Relaxed structures: amorphous Hf73Sc18Si9 oxide

A learned potential made each cell by melting and quenching, and DFT then relaxed it at 0 K.

A cell of the glass, with its volume free (Hf25O65Sc6Si3), relaxed in r2SCAN+rVV10:
99
Lattice="10.7191 0 0 0 10.7191 0 0 0 10.7191" pbc="T T T"
O 7.837 4.89 0.231
Si 9.398 5.395 0.226
O 5.309 1.368 0.279
O 7.795 0.439 0.536
O 1.491 6.178 0.532
O 10.424 4.251 0.799
O 9.489 6.866 0.81
Sc 3.512 6.114 1.009
O 5.928 6.787 1.033
O 2.936 8.168 1.16
O 9.707 9.553 1.213
Hf 0.443 7.857 1.303
Hf 5.813 10.519 1.542
Sc 0.526 2.526 1.703
O 2.518 1.731 1.759
O 6.833 3.211 1.841
Hf 6.598 5.223 2.043
O 7.079 9.15 2.325
O 4.596 5.122 2.35
O 9.96 1.424 2.582
O 4.093 10.474 2.574
O 6.892 0.824 2.947
Hf 8.714 10.626 2.87
O 1.151 9.057 2.956
Si 3.322 1.181 3.085
O 0.028 6.806 3.112
Sc 3.155 8.684 3.191
O 0.654 3.591 3.324
O 2.728 6.599 3.297
O 4.503 2.196 3.426
O 7.62 6.243 3.374
Hf 6.427 2.542 3.88
Hf 1.093 5.404 4.055
O 5.076 7.787 4.064
Hf 7.142 8.066 4.062
O 9.046 8.937 4.058
O 2.255 0.763 4.169
O 5.924 4.532 4.304
Hf 4.32 5.796 4.332
O 8.306 3.415 4.392
Hf 0.185 8.427 4.585
O 8.812 0.718 4.744
Sc 10.067 2.443 4.725
O 2.833 4.662 5.004
O 3.071 9.212 5.159
Sc 7.655 5.016 5.398
O 0.773 6.817 5.643
O 0.327 4.41 5.695
O 6.609 9.384 5.749
O 6.222 1.843 5.758
O 7.667 7.037 5.796
O 0.897 1.892 5.992
O 0.619 9.634 6.097
Hf 2.248 0.281 6.162
O 3.497 2.066 6.273
O 4.505 6.651 6.298
Hf 4.648 8.732 6.282
Hf 7.779 0.668 6.473
Hf 2.091 3.449 6.471
O 9.153 1.974 7.016
O 6.528 4.286 6.984
O 8.926 4.911 6.985
O 4.087 10.482 7.172
Hf 10.663 5.81 7.279
Hf 5.196 2.774 7.364
Hf 7.797 8.151 7.423
O 8.764 9.886 7.36
O 3.71 4.259 7.603
O 9.786 7.592 7.639
O 3.122 8.24 7.95
O 1.154 0.428 8.045
O 0.785 3.628 8.141
Hf 3.614 6.222 8.052
Sc 10.691 9.447 8.09
O 6.532 1.084 8.216
O 5.86 8.745 8.167
O 1.683 5.926 8.428
Hf 10.47 1.851 8.514
Hf 7.787 4.558 8.595
O 7.182 6.521 8.701
O 4.07 1.873 8.797
Hf 5.018 0.015 8.932
O 6.149 3.518 9.353
O 9.863 5.37 9.358
O 8.771 2.793 9.543
O 9.808 0.113 9.553
O 4.233 6.873 9.846
Hf 2.795 8.733 9.941
O 8.028 8.847 9.887
Hf 1.207 4.538 10.014
O 0.852 8.638 10.003
Hf 6.296 7.71 10.086
O 3.141 10.661 10.065
O 1.128 2.387 10.317
Hf 3.173 2.029 10.538
O 3.092 4.132 10.64
O 5.322 9.42 10.596
Si 8.865 10.048 10.606
Hf 7.124 2.454 10.705

A cell of the glass, with its volume free (Hf25O65Sc6Si3), relaxed in r2SCAN+rVV10:
99
Lattice="10.6315 0 0 0 10.6315 0 0 0 10.6315" pbc="T T T"
O 2.285 5.447 0.093
Hf 2.713 7.399 0.134
Sc 7.285 1.821 0.325
Hf 8.696 7.709 0.44
Hf 0.446 9.736 0.519
O 0.46 7.537 0.585
Hf 0.438 2.564 0.664
O 9.062 2.636 1.036
O 6.871 5.865 1.131
O 4.156 8.623 1.145
O 0.259 4.618 1.173
O 4.346 4.601 1.19
O 5.257 2.044 1.284
Sc 8.781 4.722 1.331
O 6.939 8.497 1.427
O 9.397 9.358 1.645
O 0.343 0.792 1.938
Hf 2.391 4.746 2.009
O 3.137 0.258 2.239
O 2.518 6.924 2.213
O 1.852 2.82 2.3
O 9.178 6.664 2.281
O 7.381 1.052 2.409
Sc 5.743 4.953 2.521
O 1.233 9.043 2.554
O 7.437 3.862 2.801
Hf 0.427 7.078 2.835
Hf 4.838 1.098 2.923
Hf 3.205 8.892 2.919
Hf 9.3 0.186 2.972
Si 7.453 2.381 3.422
Hf 6.606 8.391 3.416
O 5.177 9.781 3.467
Hf 1.732 1.031 3.568
O 1.064 5.299 3.612
O 5.956 6.56 3.692
O 3.678 4.716 3.756
O 8.237 9.403 3.992
O 8.894 2.061 4.074
O 3.541 1.982 4.207
O 6.101 2.175 4.275
O 10.623 10.56 4.486
O 3.731 7.889 4.582
O 0.841 2.372 4.777
O 2.649 10.106 4.753
O 0.18 7.507 4.914
Hf 2.05 4.056 5.062
Sc 4.458 6.083 5.094
O 6.308 8.749 5.624
Sc 0.999 9.209 5.736
O 5.634 4.53 5.81
Sc 4.73 2.426 5.934
Hf 9.767 2.546 5.887
Hf 4.288 9.282 5.981
Hf 8.383 9.588 6
O 8.39 4.229 6.142
O 0.25 4.303 6.081
O 2.778 5.66 6.12
Hf 9.869 6.047 6.166
O 8.266 7.327 6.205
O 5.083 0.474 6.422
O 8.445 0.875 6.469
O 2.914 2.959 6.609
Si 6.875 4.199 6.813
O 4.799 7.198 6.961
O 10.131 9.476 7.018
O 6.473 2.69 7.238
O 2.59 9.05 7.177
O 0.039 1.686 7.435
Hf 6.741 7.546 7.439
O 7.379 9.511 7.801
O 6.934 5.453 7.915
O 10.249 6.31 7.949
Hf 3.313 5.923 8.085
O 2.475 0.724 8.246
Hf 6.291 0.75 8.186
Hf 1.667 2.577 8.316
O 1.874 4.588 8.323
Hf 9.576 0.239 8.518
Si 2.938 9.891 8.587
O 4.581 9.582 8.662
O 1.942 7.055 8.913
O 4.566 4.56 8.985
O 8.074 1.374 9.097
O 4.862 1.714 9.059
O 0.062 3.457 9.471
O 7.041 7.551 9.549
Hf 0.455 5.474 9.632
O 4.541 6.981 9.811
O 9.568 9.198 9.808
Hf 6.185 5.503 9.905
O 0.221 0.806 10.009
O 2.227 9.384 10
O 2.389 2.601 10.29
O 9.044 5.847 10.293
O 6.418 10.621 10.271
Hf 4.342 3.035 10.367
O 6.623 3.617 10.363
Hf 5.649 8.848 10.452

A cell of the glass, with its volume free (Hf25O65Sc6Si3), relaxed in r2SCAN+rVV10:
99
Lattice="10.6362 0 0 0 10.6362 0 0 0 10.6362" pbc="T T T"
O 2.445 9.456 0.05
O 1.183 1.495 0.36
O 4.154 7.528 0.446
Hf 1.878 3.617 0.509
Sc 9.323 4.217 0.533
Hf 9.463 8.05 0.493
Hf 9.866 0.9 0.707
O 0.618 7.168 1.018
O 8.62 2.417 1.143
O 2.683 5.437 1.077
Hf 4.214 9.423 1.066
O 5.39 3.235 1.337
O 10.546 9.671 1.31
O 9.016 5.984 1.433
O 5.956 10.364 1.414
O 6.401 5.98 1.586
Sc 6.717 1.615 1.667
O 2.913 2.635 1.953
O 0.491 3.971 1.985
Hf 4.456 6.195 1.977
O 8.088 8.014 2.268
Si 7.736 6.362 2.366
O 10.603 1.23 2.686
Si 4.352 3.02 2.706
O 5.135 8.186 2.667
Sc 1.131 6.179 2.822
O 3.142 10.046 2.763
O 7.993 0.453 2.89
Hf 1.061 10.022 2.936
Hf 6.831 9.423 3.021
O 5.212 1.696 3.199
O 4.491 4.569 3.219
O 3.068 6.874 3.315
Hf 1.303 2.84 3.538
O 0.768 8.137 3.524
O 7.622 5.875 3.89
O 10.172 6.06 4.147
O 3.33 2.801 4.264
O 1.679 4.677 4.288
O 1.705 0.902 4.444
Hf 9.243 1.118 4.424
O 5.425 9.965 4.441
Hf 3.807 0.766 4.491
O 10.252 10.019 4.462
O 10.108 2.975 4.562
Hf 4.071 8.165 4.686
Hf 9.762 7.948 4.806
O 7.859 8.852 4.798
O 5.14 6.479 4.885
Hf 3.572 4.929 5.125
O 7.405 1.12 5.394
Hf 9.826 4.729 5.628
O 3.009 9.706 5.626
O 5.428 4.138 5.846
Hf 6.753 5.703 5.762
O 2.877 6.831 5.889
O 4.601 1.564 6.142
O 7.936 3.994 6.069
O 8.723 6.564 6.249
Hf 6.718 9.893 6.177
Sc 1.078 10.403 6.248
O 9.916 0.856 6.44
O 0.192 8.385 6.405
O 5.232 8.625 6.534
Hf 6.559 2.509 6.646
O 2.776 3.98 6.815
O 0.502 5.668 6.835
O 10.249 3.262 7.374
Hf 1.726 7.369 7.379
O 1.812 1.3 7.454
O 5.958 0.343 7.686
O 6.577 6.483 7.689
O 7.931 9.296 7.746
Si 9.631 1.773 7.772
Hf 3.596 2.326 7.753
Sc 4.094 9.579 7.934
O 8.035 1.853 8.029
O 1.831 9.398 8.031
Hf 8.473 7.455 8.147
Hf 1.2 4.297 8.169
O 5.446 3.06 8.275
O 3.657 7.659 8.474
O 1.723 6.083 8.951
O 3.655 0.727 9.102
O 10.279 1.033 9.097
O 2.686 3.327 9.323
Hf 5.492 7.095 9.321
O 10.097 7.732 9.257
Hf 1.737 0.335 9.391
Hf 6.963 10.553 9.402
O 5.378 9.283 9.672
O 7.85 4.418 9.889
O 7.526 7.54 9.932
O 0.243 4.037 9.965
O 4.982 5.35 9.999
Hf 6.09 3.698 10.067
O 6.506 1.603 10.298
Sc 2.194 7.231 10.484
O 8.552 10.086 10.594

A cell of the glass, with its volume free (Hf25O65Sc6Si3), relaxed in r2SCAN+rVV10:
99
Lattice="10.5671 0 0 0 10.5671 0 0 0 10.5671" pbc="T T T"
Hf 2.062 5.254 0.056
O 8.878 7.195 0.062
Hf 9.389 3.657 0.232
O 5.974 7.841 0.308
O 0.039 1.769 0.392
Hf 7.103 6.14 0.424
Hf 4.072 0.637 0.52
O 8.568 9.654 0.467
O 2.098 10.475 0.846
O 2.958 2.298 1.033
Hf 1.731 8.455 0.975
O 0.799 6.566 1.057
Hf 8.822 0.903 1.256
O 5.481 2.038 1.317
Hf 4.414 3.732 1.519
O 8.809 5.214 1.565
O 5.559 5.528 1.68
Hf 6.407 9.229 1.679
O 8.285 2.789 1.849
O 2.858 5.064 1.981
O 4.538 9.949 1.982
Hf 1.4 1.566 2.139
O 0.141 8.804 2.119
Hf 9.718 7.044 2.249
O 7.677 7.57 2.339
O 0.362 3.5 2.355
O 3.021 7.927 2.352
O 7.405 0.207 2.582
O 10.148 0.811 2.763
Sc 6.37 1.857 3.183
Hf 4.191 6.462 3.16
Hf 9.127 4.057 3.308
O 5.515 8.216 3.373
O 5.253 3.617 3.486
O 2.453 2.582 3.558
O 10.516 5.795 3.674
O 1.895 10.393 3.655
Hf 3.675 9.457 3.9
Sc 10.518 9.872 3.959
O 4.842 0.667 4.086
Hf 1.467 4.326 4.109
O 7.886 5.471 4.194
O 7.922 2.806 4.316
O 9.352 8.085 4.251
O 3.35 5.081 4.405
Hf 7.188 7.481 4.439
O 3.351 7.598 4.817
O 5.579 6.228 4.939
Sc 3.833 2.726 5.041
O 10.248 3.574 5.049
Hf 6.396 4.309 5.161
O 9.522 0.399 5.448
O 5.989 2.303 5.436
O 7.027 9.406 5.397
Sc 10.148 6.724 5.698
Hf 5.779 0.387 5.91
O 2.114 3.407 5.929
O 1.401 5.805 5.876
O 3.973 9.834 5.966
Hf 8.94 2.281 6.068
Hf 3.457 6.104 6.229
O 8.085 7.138 6.392
O 4.695 4.385 6.516
O 7.743 4.049 6.671
O 10.454 8.603 6.656
Hf 8.609 9.581 6.736
O 4.052 1.725 6.798
O 7.618 0.961 7.14
Hf 0.997 4.223 7.416
O 10.011 5.657 7.512
O 10.084 2.729 7.66
Hf 3.583 0.06 7.776
O 4.374 7.318 7.816
O 1.929 8.151 7.838
Hf 8.063 5.573 7.879
O 5.687 10.204 7.859
Si 0.609 9.243 8.041
O 2.673 5.206 8.12
O 9.898 10.438 8.162
O 1.64 10.545 8.164
Hf 4.019 3.389 8.304
O 2.042 2.683 8.496
O 8.06 8.76 8.63
O 5.981 3.089 8.667
Si 3.187 7.836 8.781
Sc 0.467 1.507 8.936
Hf 6.617 1.307 9.029
O 6.642 6.5 8.968
Sc 5.944 8.428 8.978
O 4.282 1.373 9.229
O 3.791 9.237 9.426
O 0.156 8.654 9.597
O 8.093 4.67 9.726
O 0.469 4.348 9.841
Si 9.078 8.622 9.914
O 8.304 1.874 10.007
O 2.747 7.102 10.148
O 3.915 4.317 10.201
O 6.08 10.446 10.488

A cell of the glass, with its volume free (Hf25O65Sc6Si3), relaxed in r2SCAN+rVV10:
99
Lattice="10.6902 0 0 0 10.6902 0 0 0 10.6902" pbc="T T T"
O 1.317 4.597 0.128
Hf 3.332 4.181 0.218
O 7.874 0.41 0.425
Hf 10.083 9.49 0.352
O 5.668 7.837 0.469
Hf 2.146 0.293 0.573
O 0.136 0.779 0.562
O 10.354 7.366 0.653
Hf 0.126 2.886 0.803
O 9.719 4.833 0.895
O 2.123 2.295 1.197
O 2.899 6.184 1.242
O 1.226 9.303 1.396
Hf 0.81 5.98 1.635
O 7.69 6.205 1.688
O 6.296 1.916 1.834
O 9.168 2.594 2.027
O 6.355 9.78 1.954
O 3.507 10.588 1.984
O 9.319 9.782 2.191
O 3.85 4.151 2.271
Hf 8.211 0.849 2.41
Hf 6.287 7.657 2.558
O 0.834 4.151 2.683
Hf 8.853 4.662 2.72
O 4.147 8.053 2.65
Hf 2.446 9.09 3.031
Sc 2.398 2.93 3.153
Sc 5.418 3.263 3.161
O 10.051 6.216 3.156
O 1.639 7.242 3.229
Hf 5.1 0.032 3.279
Sc 9.825 8.119 3.279
O 5.53 5.995 3.395
Hf 3.603 6.186 3.399
O 7.235 3.829 3.488
O 4.066 1.809 3.841
O 7.954 8.123 3.77
O 1.212 10.558 3.829
O 6.926 0.682 3.998
O 9.303 0.654 4.311
O 5.813 9.031 4.299
O 3.581 10.009 4.628
O 9.343 4.24 4.735
O 1.391 2.376 4.78
O 3.133 4.548 4.765
Si 10.655 10.662 4.843
O 10.065 9.075 5.086
Hf 7.662 9.726 5.086
O 5.537 3.593 5.295
O 3.687 7.314 5.304
Sc 0.508 4.045 5.435
Sc 2.618 0.949 5.512
Hf 7.592 3.645 5.529
Si 4.105 3.954 5.959
Hf 4.745 9.014 6.102
O 0.655 0.206 6.318
O 6.043 10.629 6.257
O 6.674 8.03 6.428
O 3.469 2.597 6.608
O 8.084 2.178 6.685
O 1.361 5.388 6.728
O 8.626 10.277 6.864
O 4.377 5.108 7.114
Hf 2.801 6.676 7.072
O 1.517 8.326 7.069
O 3.565 0.006 7.173
O 10.529 3.519 7.201
O 7.568 4.729 7.188
Hf 10.341 9.165 7.276
O 9.04 7.75 7.663
Hf 7.145 0.658 7.77
Si 7.44 7.894 7.859
O 4.052 8.178 7.915
O 5.782 2.798 8.245
Hf 8.9 3.44 8.382
Hf 2.495 9.548 8.476
Hf 3.914 1.948 8.562
Hf 5.999 4.872 8.558
O 6.993 9.316 8.566
Hf 0.936 4.661 8.691
O 7.018 6.687 8.898
O 2.691 3.489 8.993
O 9.727 5.403 9.044
O 2.314 6.335 9.041
O 0.369 9.588 9.121
O 8.139 1.753 9.162
O 2.479 0.752 9.355
O 5.717 0.527 9.487
O 10.501 2.988 9.577
O 7.351 4.125 9.958
O 4.7 5.382 10.019
O 3.105 9.144 10.299
Sc 3.829 7.253 10.449
Hf 6.59 2.151 10.496
O 4.564 2.602 10.519
Hf 8.629 6.335 10.531
O 8.338 8.459 10.558
Hf 6.605 9.545 10.591

A cell of the glass, with its volume free (Hf24O63Sc6Si3), relaxed in r2SCAN+rVV10:
96
Lattice="10.6588 0 0 0 10.6588 0 0 0 10.6588" pbc="T T T"
O 5.5 4.295 0.271
O 7.656 1.785 0.423
Hf 3.605 0.7 0.505
Hf 3.906 5.841 0.491
O 0.006 2.831 0.64
O 2.539 4.22 0.738
O 7.813 9.75 0.654
O 5.259 7.27 0.776
Hf 2.001 8.447 0.987
O 10.563 8.42 0.992
O 1.971 1.515 1.442
O 4.526 2.143 1.471
O 3.754 9.604 1.539
O 8.161 4.096 1.576
Si 0.507 2.007 1.953
O 2.997 6.975 2.035
Hf 6.044 3.443 2.077
Hf 8.156 0.383 2.187
O 10.036 0.929 2.316
O 4.445 4.886 2.304
O 8.852 6.629 2.378
Sc 3.084 3.305 2.565
Si 8.328 5.181 2.812
O 1.477 8.977 2.865
O 6.958 1.707 3.091
Hf 10.208 8.04 3.101
O 0.957 3.004 3.166
O 8.388 9.374 3.29
O 6.8 4.933 3.439
O 5.318 7.821 3.373
Hf 3.639 9.341 3.537
O 4.776 3.009 3.72
Hf 4.097 6.217 3.776
O 0.579 6.423 3.78
O 2.853 0.432 4.119
O 9.188 4.548 4.056
O 5.47 10.29 4.082
O 2.621 4.812 4.33
Hf 6.807 8.539 4.402
Hf 0.508 4.583 4.502
O 3.109 7.815 4.74
Hf 5.572 1.57 4.756
O 7.69 6.883 4.987
O 10.404 8.472 5.042
O 4.976 5.615 5.549
Hf 7.199 5.052 5.589
Sc 1.362 7.357 5.621
Hf 2.008 1.201 5.691
O 6.857 2.907 5.767
O 3.807 2.265 5.909
O 1.334 3.13 5.955
O 9.55 2.312 6.097
O 5.711 8.41 6.109
O 8.144 10.435 6.107
Sc 3.105 4.393 6.407
O 0.567 5.488 6.393
O 0.592 0.091 6.506
Sc 9.815 9.305 6.716
O 5.837 0.742 6.771
O 8.771 4.828 6.914
Hf 7.951 1.628 6.976
O 2.906 6.464 7.051
O 2.972 0.352 7.317
Hf 4.826 7.01 7.326
Hf 10.403 3.543 7.389
Sc 6.748 9.513 7.408
O 6.517 5.847 7.475
O 1.033 8.192 7.461
O 8.326 8.251 7.572
O 4.556 3.751 7.681
Hf 4.415 1.757 7.8
O 2.041 4.387 8.311
Sc 8.419 6.358 8.29
Hf 1.271 6.404 8.508
Hf 1.289 10.654 8.483
O 0.767 1.918 8.569
O 8.831 2.561 8.577
O 5.343 8.574 8.655
O 7.552 0.186 8.785
O 10.135 9.942 8.884
O 6.141 2.306 8.992
Hf 5.892 4.482 9.023
O 4.557 5.976 9.153
O 10.131 7.015 9.229
O 10.531 4.431 9.364
O 3.239 1.897 9.537
O 7.793 4.894 9.589
Si 6.787 1.078 9.885
Hf 1.64 3.253 9.902
O 7.621 7.568 9.925
Hf 9.302 8.646 10.113
O 2.238 6.936 10.181
O 2.177 9.995 10.21
Hf 8.943 3.511 10.349
O 5.502 0.169 10.391
Hf 6.11 8.657 10.515
